Relaxed surfaces of ReAu11Sc6Sn12Mg6 (Pm)

Miller indices refer to the conventional cell with roughly a = 9.1 Å, b = 13.6 Å, c = 6.4 Å, beta = 90.0°. A slab's termination, or an adsorbate's site, needn't be the most stable one. Unless it was free, the lattice is the bulk crystal's, which may come from another functional.

A (100) slab (11 Au, 6 Mg, 1 Re, 6 Sc and 12 Sn atoms), relaxed in RPBE with the first 18 atoms held:
36
Lattice="6.5292 0 0 0 13.973 0 0 0 21.9978" pbc="T T F"
Sn 1.349 4.7 5.989
Sn 1.349 9.273 5.989
Au 3.03 2.397 6.216
Au 3.03 11.576 6.216
Sn 1.443 0 6.345
Au 3.03 6.986 6.279
Mg 4.544 0 6.557
Mg 4.575 4.66 6.557
Mg 4.575 9.313 6.557
Re 0.019 0 8.59
Sn 4.972 2.205 8.584
Sc 1.629 2.29 8.605
Au 6.499 4.653 8.567
Sc 1.615 6.986 8.593
Sn 4.879 6.986 8.599
Au 6.499 9.32 8.567
Sc 1.629 11.683 8.605
Sn 4.972 11.768 8.584
Sn 1.614 0 10.773
Sc 4.941 0 10.916
Sc 4.873 4.65 10.917
Sn 1.619 4.669 10.899
Sn 1.619 9.304 10.899
Sc 4.873 9.323 10.917
Au 3.294 2.333 11.02
Au 3.285 6.986 10.982
Au 3.294 11.64 11.02
Mg 1.224 2.309 12.871
Mg 1.224 11.664 12.871
Mg 1.327 6.986 13
Au 6.282 4.685 13.243
Au 6.282 9.288 13.243
Au 6.248 0 13.313
Sn 4.639 2.361 13.583
Sn 4.593 6.986 13.592
Sn 4.639 11.612 13.583

A (100) slab (11 Au, 6 Mg, 1 Re, 6 Sc and 12 Sn atoms), relaxed in RPBE with the first 18 atoms held:
36
Lattice="6.5292 0 0 0 13.973 0 0 0 21.9978" pbc="T T F"
Sn 4.596 6.986 5.937
Sn 4.636 2.35 5.957
Sn 4.636 11.623 5.957
Au 6.26 0 6.215
Au 6.292 4.678 6.239
Au 6.292 9.295 6.239
Mg 1.351 6.986 6.461
Mg 1.269 2.308 6.58
Mg 1.269 11.665 6.58
Au 3.26 2.341 8.533
Au 3.259 6.986 8.545
Au 3.26 11.632 8.533
Sc 4.934 0 8.604
Sc 4.904 4.646 8.572
Sn 1.624 4.662 8.572
Sn 1.624 9.311 8.572
Sc 4.904 9.327 8.572
Sn 1.593 0 8.709
Sn 4.986 2.254 10.844
Sn 4.986 11.719 10.844
Sc 1.607 2.298 10.881
Sc 1.615 6.986 10.908
Sn 4.889 6.986 10.873
Sc 1.607 11.675 10.881
Re 6.528 0 10.983
Au 0.02 4.663 10.963
Au 0.02 9.31 10.963
Mg 4.515 0 12.907
Mg 4.59 4.67 12.931
Mg 4.59 9.303 12.931
Sn 1.449 0 13.18
Au 3.049 6.986 13.213
Au 3.042 2.409 13.259
Au 3.042 11.564 13.259
Sn 1.365 4.712 13.536
Sn 1.365 9.261 13.536

A (100) slab with H added as an adsorbate (11 Au, 1 H, 6 Mg, 1 Re, 6 Sc and 12 Sn atoms), relaxed in RPBE with the first 18 atoms held:
37
Lattice="6.5292 0 0 0 13.973 0 0 0 21.9978" pbc="T T F"
Sn 1.349 4.7 5.989
Sn 1.349 9.273 5.989
Au 3.03 2.397 6.216
Au 3.03 11.576 6.216
Sn 1.443 0 6.345
Au 3.03 6.986 6.279
Mg 4.544 0 6.557
Mg 4.575 4.66 6.557
Mg 4.575 9.313 6.557
Re 0.019 0 8.59
Sn 4.972 2.205 8.584
Sc 1.629 2.29 8.605
Au 6.499 4.653 8.567
Sc 1.615 6.986 8.593
Sn 4.879 6.986 8.599
Au 6.499 9.32 8.567
Sc 1.629 11.683 8.605
Sn 4.972 11.768 8.584
Sn 1.606 0 10.774
Sc 4.932 0 10.924
Sc 4.861 4.622 10.903
Sn 1.626 4.674 10.927
Au 3.271 6.986 10.912
Sn 1.626 9.299 10.927
Sc 4.861 9.351 10.903
Au 3.288 2.325 10.997
Au 3.288 11.648 10.997
Mg 1.306 2.29 12.939
Mg 1.306 11.683 12.939
Mg 1.552 6.986 13.142
Au 6.355 4.64 13.215
Au 6.355 9.333 13.215
Au 6.265 0 13.311
Sn 4.821 6.986 13.313
Sn 4.679 2.371 13.549
Sn 4.679 11.602 13.549
H 3.257 6.986 14.376

A (100) slab with H added as an adsorbate (11 Au, 1 H, 6 Mg, 1 Re, 6 Sc and 12 Sn atoms), relaxed in RPBE with the first 18 atoms held:
37
Lattice="6.5292 0 0 0 13.973 0 0 0 21.9978" pbc="T T F"
Sn 4.596 6.986 5.937
Sn 4.636 2.35 5.957
Sn 4.636 11.623 5.957
Au 6.26 0 6.215
Au 6.292 4.678 6.239
Au 6.292 9.295 6.239
Mg 1.351 6.986 6.461
Mg 1.269 2.308 6.58
Mg 1.269 11.665 6.58
Au 3.26 2.341 8.533
Au 3.259 6.986 8.545
Au 3.26 11.632 8.533
Sc 4.934 0 8.604
Sc 4.904 4.646 8.572
Sn 1.624 4.662 8.572
Sn 1.624 9.311 8.572
Sc 4.904 9.327 8.572
Sn 1.593 0 8.709
Sn 4.861 6.986 10.837
Sc 1.601 2.309 10.872
Sn 4.995 2.263 10.852
Sc 1.602 6.986 10.933
Sc 1.601 11.664 10.872
Sn 4.995 11.71 10.852
Re 0.007 0 10.984
Au 6.522 4.678 10.959
Au 6.522 9.295 10.959
Mg 4.582 0 12.944
Sn 1.557 0 13.113
Mg 4.793 4.776 13.14
Mg 4.793 9.197 13.14
Au 3.148 2.466 13.198
Au 3.148 11.507 13.198
Au 3.224 6.986 13.267
Sn 1.506 4.756 13.408
Sn 1.506 9.217 13.408
H 4.641 6.986 14.279

A (100) slab (11 Au, 6 Mg, 1 Re, 6 Sc and 12 Sn atoms), relaxed in RPBE with the first 18 atoms held:
36
Lattice="6.5292 0 0 0 13.973 0 0 0 21.9978" pbc="T T F"
Sn 4.596 6.986 5.937
Sn 4.636 2.35 5.957
Sn 4.636 11.623 5.957
Au 6.26 0 6.215
Au 6.292 4.678 6.239
Au 6.292 9.295 6.239
Mg 1.351 6.986 6.461
Mg 1.269 2.308 6.58
Mg 1.269 11.665 6.58
Au 3.26 2.341 8.533
Au 3.259 6.986 8.545
Au 3.26 11.632 8.533
Sc 4.934 0 8.604
Sc 4.904 4.646 8.572
Sn 1.624 4.662 8.572
Sn 1.624 9.311 8.572
Sc 4.904 9.327 8.572
Sn 1.593 0 8.709
Sn 5.012 2.254 10.809
Sn 5.002 11.719 10.827
Sc 1.636 2.288 10.909
Sc 1.621 6.985 10.909
Sn 4.908 6.988 10.852
Sc 1.624 11.685 10.895
Re 6.52 0.002 10.976
Au 0.029 4.658 10.977
Au 0.03 9.315 10.974
Mg 4.441 0.017 12.839
Mg 4.444 4.625 12.783
Mg 4.502 9.325 12.834
Au 3.029 6.987 13.206
Sn 1.394 13.957 13.21
Au 2.942 2.378 13.341
Au 2.992 11.586 13.292
Sn 1.365 9.262 13.543
Sn 1.344 4.722 13.551

A (100) slab with S added as an adsorbate (11 Au, 6 Mg, 1 Re, 1 S, 6 Sc and 12 Sn atoms), relaxed in RPBE with the first 18 atoms held:
37
Lattice="6.5292 0 0 0 13.973 0 0 0 21.9978" pbc="T T F"
Sn 1.349 4.7 5.989
Sn 1.349 9.273 5.989
Au 3.03 2.397 6.216
Au 3.03 11.576 6.216
Sn 1.443 0 6.345
Au 3.03 6.986 6.279
Mg 4.544 0 6.557
Mg 4.575 4.66 6.557
Mg 4.575 9.313 6.557
Re 0.019 0 8.59
Sn 4.972 2.205 8.584
Sc 1.629 2.29 8.605
Au 6.499 4.653 8.567
Sc 1.615 6.986 8.593
Sn 4.879 6.986 8.599
Au 6.499 9.32 8.567
Sc 1.629 11.683 8.605
Sn 4.972 11.768 8.584
Sn 1.625 0 10.755
Sc 4.947 0 10.917
Sc 4.857 4.64 10.914
Sn 1.619 4.673 10.916
Sn 1.619 9.3 10.916
Sc 4.857 9.333 10.913
Au 3.29 2.328 11.008
Au 3.25 6.987 10.954
Au 3.29 11.646 11.008
Mg 1.236 2.275 12.865
Mg 1.236 11.698 12.865
Au 6.283 4.623 13.206
Mg 1.433 6.987 13.202
Au 6.283 9.35 13.205
Au 6.225 0 13.325
Sn 4.741 6.987 13.38
Sn 4.657 2.346 13.566
Sn 4.656 11.627 13.566
S 2.954 6.988 15.042

A (100) slab with S added as an adsorbate (11 Au, 6 Mg, 1 Re, 1 S, 6 Sc and 12 Sn atoms), relaxed in RPBE with the first 18 atoms held:
37
Lattice="6.5292 0 0 0 13.973 0 0 0 21.9978" pbc="T T F"
Sn 4.596 6.986 5.937
Sn 4.636 2.35 5.957
Sn 4.636 11.623 5.957
Au 6.26 0 6.215
Au 6.292 4.678 6.239
Au 6.292 9.295 6.239
Mg 1.351 6.986 6.461
Mg 1.269 2.308 6.58
Mg 1.269 11.665 6.58
Au 3.26 2.341 8.533
Au 3.259 6.986 8.545
Au 3.26 11.632 8.533
Sc 4.934 0 8.604
Sc 4.904 4.646 8.572
Sn 1.624 4.662 8.572
Sn 1.624 9.311 8.572
Sc 4.904 9.327 8.572
Sn 1.593 0 8.709
Sn 4.989 2.25 10.837
Sc 1.608 2.295 10.878
Au 0.015 4.661 10.947
Sc 1.585 6.985 10.895
Sn 4.881 6.997 10.89
Au 6.5 9.319 10.943
Sc 1.589 11.684 10.854
Sn 4.977 11.72 10.863
Re 0.003 13.97 10.993
Mg 4.551 0.041 12.936
Mg 4.633 4.631 12.943
Au 3.063 6.908 13.176
Mg 4.747 9.257 13.208
Au 3.111 11.59 13.166
Sn 1.476 13.97 13.17
Au 3.03 2.413 13.262
Sn 1.507 9.257 13.338
Sn 1.362 4.69 13.531
S 6.29 9.427 15.033
